Relaxed structures: Cmcm TaB(010) on Im-3m W(100)

5 cells of TaB(010) on 5 of W(100), with [20-1] along [02-1]; the film is strained by +0.3% and −3.5% in the plane and +1.1% along its normal. The learned potential PET-MAD placed the film on the substrate, for up to three pairs of terminations. DFT then relaxed up to 6 Å on each side of the interface, with the rest of the substrate held and the rest of the film rigid, and the same atoms of each slab alone.

The interface (30 B, 30 Ta and 40 W atoms), relaxed in r2SCAN+rVV10:
100
Lattice="3.1589 6.3177 0 -6.3177 3.1589 0 0 0 38.4" pbc="T T F"
W -1.573 1.579 7.004
W -4.732 4.738 7.004
W -1.573 4.738 7.004
W 1.586 4.738 7.004
W -1.573 7.897 7.004
W -6.315 3.159 8.399
W -3.156 3.159 8.399
W 0.002 3.159 8.399
W -3.156 6.318 8.399
W 0.002 6.318 8.399
W -1.579 1.58 10.049
W -4.738 4.738 10.049
W -1.579 4.738 10.049
W 1.58 4.738 10.049
W -1.579 7.897 10.049
W 0 0 11.593
W -3.159 3.159 11.593
W 0 3.159 11.593
W -3.159 6.318 11.593
W 0 6.318 11.593
W -1.58 1.576 13.186
W -4.737 4.742 13.186
W -1.574 4.74 13.178
W 1.58 4.738 13.179
W -1.584 7.896 13.178
W -3.159 3.159 14.733
W 0.012 3.159 14.773
W -3.161 6.322 14.767
W 0.002 6.313 14.767
W 3.148 6.317 14.773
W -1.564 1.58 16.346
W -4.753 4.738 16.347
W -1.564 4.717 16.327
W -1.594 7.918 16.327
W 1.58 4.738 16.389
W -3.158 3.159 17.805
W -3.009 6.175 17.916
W -0.149 6.46 17.915
W -0.054 0.077 18.039
W 0.053 3.082 18.039
B -1.85 1.702 18.933
B -4.463 4.614 18.938
B -1.578 6.318 19.731
Ta -4.382 2.213 20.123
B 0.266 3.806 20.055
Ta -1.934 4.105 20.123
B -3.423 8.829 20.056
Ta 0.7 5.993 20.371
Ta -3.857 6.642 20.372
Ta 0.001 1.579 20.479
Ta -2.226 1.908 22.225
Ta -4.089 4.41 22.224
Ta -1.578 6.317 22.198
Ta 0.293 3.792 22.291
Ta -3.449 8.843 22.291
B 0.001 1.579 22.998
B -1.892 4.112 22.994
B 0.627 6.007 22.976
B -3.783 6.628 22.976
B -1.264 8.523 22.994
B -2.842 5.373 24.024
B -0.315 7.262 24.024
B -0.962 2.838 24.054
B -5.354 3.479 24.054
B 1.58 4.738 24.076
Ta -3.158 3.159 24.789
Ta -0.637 5.059 24.798
Ta -5.05 5.687 24.79
Ta 1.893 6.948 24.79
Ta -2.519 7.576 24.798
Ta -0.947 2.843 26.617
Ta -5.369 3.474 26.617
Ta 1.58 4.738 26.617
Ta -2.842 5.37 26.617
Ta -0.315 7.265 26.617
B -1.262 0.631 27.345
B -3.157 3.158 27.345
B -0.63 5.054 27.345
B -5.052 5.685 27.345
B -2.525 7.581 27.345
B -2.209 1.895 28.431
B 0.318 3.791 28.431
B -4.105 4.422 28.431
B -1.578 6.318 28.431
B -3.473 8.845 28.431
Ta 0.002 1.578 29.123
Ta -1.893 4.105 29.123
Ta 0.634 6 29.123
Ta -3.789 6.632 29.123
Ta -1.262 8.527 29.123
Ta -2.207 1.894 31.027
Ta 0.32 3.789 31.027
Ta -4.102 4.421 31.027
Ta -1.575 6.317 31.027
Ta -3.47 8.844 31.027
B 0.005 1.578 31.42
B -4.417 2.21 31.42
B -1.89 4.106 31.42
B 0.637 6.001 31.42
B -3.786 6.633 31.42

The strained slab of Cmcm TaB(010) alone (30 B and 30 Ta atoms), relaxed in r2SCAN+rVV10:
60
Lattice="3.1589 6.3177 0 -6.3177 3.1589 0 0 0 25.6" pbc="T T F"
B -2.21 1.893 7.01
B 0.317 3.788 7.011
B -4.105 4.42 7.01
B -1.578 6.316 7.011
B -3.474 8.843 7.011
Ta 0.001 1.577 7.438
Ta -1.894 4.104 7.438
Ta 0.633 6 7.438
Ta -3.79 6.631 7.438
Ta -1.263 8.527 7.438
Ta -2.21 1.893 9.371
Ta 0.317 3.788 9.371
Ta -4.106 4.42 9.371
Ta -1.579 6.315 9.371
Ta -3.474 8.842 9.371
B 0.001 1.577 10.055
B -1.894 4.104 10.055
B 0.633 6 10.055
B -3.79 6.631 10.055
B -1.263 8.527 10.055
B -0.947 2.841 11.157
B -5.369 3.473 11.157
B 1.58 4.736 11.157
B -2.842 5.368 11.157
B -0.315 7.263 11.157
Ta -3.158 3.157 11.892
Ta -0.631 5.052 11.892
Ta -5.053 5.684 11.892
Ta 1.896 6.947 11.892
Ta -2.526 7.579 11.892
Ta -0.947 2.841 13.714
Ta -5.369 3.472 13.714
Ta 1.58 4.736 13.714
Ta -2.842 5.368 13.714
Ta -0.315 7.263 13.714
B -3.157 3.156 14.442
B -0.63 5.052 14.442
B -5.053 5.683 14.442
B 1.897 6.947 14.442
B -2.526 7.579 14.442
B -2.21 1.893 15.528
B 0.317 3.789 15.528
B -4.105 4.42 15.528
B -1.578 6.316 15.528
B -3.473 8.843 15.528
Ta 0.002 1.576 16.221
Ta -1.894 4.103 16.221
Ta 0.633 5.998 16.221
Ta -3.789 6.63 16.221
Ta -1.262 8.525 16.221
Ta -2.207 1.892 18.124
Ta 0.32 3.787 18.124
Ta -4.102 4.419 18.124
Ta -1.575 6.314 18.124
Ta -3.47 8.842 18.124
B 0.005 1.576 18.517
B -4.418 2.208 18.517
B -1.891 4.104 18.517
B 0.636 5.999 18.517
B -3.786 6.631 18.517

The interface (30 B, 30 Ta and 40 W atoms), relaxed in r2SCAN+rVV10:
100
Lattice="3.1589 6.3177 0 -6.3177 3.1589 0 0 0 38.4" pbc="T T F"
W -1.573 1.579 7.058
W -4.732 4.738 7.058
W -1.573 4.738 7.058
W 1.586 4.738 7.058
W -1.573 7.897 7.058
W -6.315 3.159 8.453
W -3.156 3.159 8.453
W 0.002 3.159 8.453
W -3.156 6.318 8.453
W 0.002 6.318 8.453
W -1.579 1.58 10.104
W -4.738 4.738 10.104
W -1.579 4.738 10.104
W 1.58 4.738 10.104
W -1.579 7.897 10.104
W 0 0 11.648
W -3.159 3.159 11.648
W 0 3.159 11.648
W -3.159 6.318 11.648
W 0 6.318 11.648
W -1.575 1.575 13.242
W -4.743 4.742 13.242
W -1.577 4.729 13.232
W 1.58 4.739 13.213
W -1.582 7.907 13.233
W -0.01 3.146 14.849
W -6.307 3.172 14.849
W -3.159 3.159 14.819
W -3.152 6.29 14.789
W -0.006 6.345 14.789
W 1.58 4.739 16.264
W -1.572 4.696 16.387
W -1.589 7.94 16.388
W -1.529 1.589 16.47
W -4.786 4.727 16.472
W -3.099 6.319 17.779
W -0.064 6.315 17.775
W -3.154 3.155 17.909
W 0.276 3.699 18.346
W 2.883 5.793 18.346
Ta -0.002 1.591 20.093
Ta -1.921 4.214 20.066
Ta -1.245 8.449 20.071
Ta 0.684 6.02 20.225
Ta -3.847 6.642 20.226
B 0.273 3.811 20.911
B -3.437 8.85 20.912
B -2.182 1.928 20.99
B -4.141 4.415 20.991
B -1.582 6.331 21.028
B -3.161 3.172 21.91
B -0.657 5.062 21.93
B -2.507 7.599 21.931
B -1.244 0.675 21.975
B 1.239 2.508 21.975
Ta -0.956 2.866 22.716
Ta -5.367 3.477 22.718
Ta 1.577 4.75 22.713
Ta -2.852 5.371 22.741
Ta -0.312 7.289 22.741
Ta -1.265 0.644 24.569
Ta 1.26 2.541 24.569
Ta -3.161 3.172 24.576
Ta -0.636 5.065 24.571
Ta -2.528 7.596 24.571
B -0.95 2.855 25.312
B -5.372 3.487 25.312
B 1.577 4.751 25.312
B -2.845 5.382 25.312
B -0.318 7.278 25.312
B -0.002 1.592 26.354
B -4.425 2.224 26.354
B -1.898 4.12 26.354
B 0.63 6.015 26.354
B -3.793 6.647 26.354
Ta -2.214 1.909 27.1
Ta 0.313 3.804 27.1
Ta -4.109 4.436 27.1
Ta 2.84 5.699 27.1
Ta -1.582 6.331 27.1
Ta -0.003 1.592 28.912
Ta -4.426 2.224 28.912
Ta -1.899 4.119 28.912
Ta 0.629 6.015 28.912
Ta -3.794 6.646 28.912
B -2.216 1.909 29.684
B 0.312 3.804 29.684
B -4.111 4.436 29.684
B 2.839 5.7 29.684
B -1.584 6.332 29.684
B -1.268 0.646 30.645
B 1.259 2.541 30.645
B -3.163 3.173 30.645
B -0.636 5.068 30.645
B -2.532 7.595 30.645
Ta -0.951 2.858 31.443
Ta -5.373 3.49 31.443
Ta 1.576 4.753 31.443
Ta -2.846 5.385 31.443
Ta -0.319 7.28 31.443

The strained slab of Cmcm TaB(010) alone (30 B and 30 Ta atoms), relaxed in r2SCAN+rVV10:
60
Lattice="3.1589 6.3177 0 -6.3177 3.1589 0 0 0 25.6" pbc="T T F"
Ta -0.002 1.592 7.143
Ta -4.425 2.224 7.143
Ta -1.898 4.119 7.143
Ta 0.629 6.015 7.143
Ta -3.793 6.646 7.143
B -2.214 1.908 7.937
B 0.313 3.803 7.937
B -4.109 4.435 7.937
B 2.841 5.699 7.937
B -1.582 6.33 7.937
B -1.266 0.644 8.89
B 1.261 2.54 8.89
B -3.161 3.171 8.89
B -0.634 5.067 8.89
B -2.529 7.594 8.89
Ta -0.95 2.856 9.688
Ta -5.372 3.487 9.688
Ta 1.577 4.751 9.688
Ta -2.845 5.383 9.688
Ta -0.318 7.278 9.688
Ta -1.266 0.644 11.547
Ta 1.261 2.54 11.547
Ta -3.161 3.172 11.547
Ta -0.634 5.067 11.547
Ta -2.529 7.594 11.547
B -0.95 2.855 12.281
B -5.372 3.487 12.281
B 1.577 4.75 12.281
B -2.845 5.382 12.281
B -0.318 7.278 12.281
B -0.002 1.592 13.322
B -4.425 2.224 13.322
B -1.898 4.119 13.322
B 0.629 6.015 13.322
B -3.793 6.646 13.322
Ta -2.214 1.909 14.069
Ta 0.313 3.804 14.069
Ta -4.109 4.436 14.069
Ta 2.84 5.699 14.069
Ta -1.582 6.331 14.069
Ta -0.003 1.592 15.88
Ta -4.426 2.224 15.88
Ta -1.899 4.119 15.88
Ta 0.628 6.015 15.88
Ta -3.794 6.646 15.88
B -2.216 1.909 16.653
B 0.311 3.804 16.653
B -4.111 4.436 16.653
B 2.838 5.7 16.653
B -1.584 6.331 16.653
B -1.268 0.646 17.613
B 1.259 2.541 17.613
B -3.164 3.173 17.613
B -0.637 5.068 17.613
B -2.532 7.595 17.613
Ta -0.951 2.858 18.411
Ta -5.374 3.49 18.411
Ta 1.576 4.753 18.411
Ta -2.846 5.385 18.411
Ta -0.319 7.28 18.411
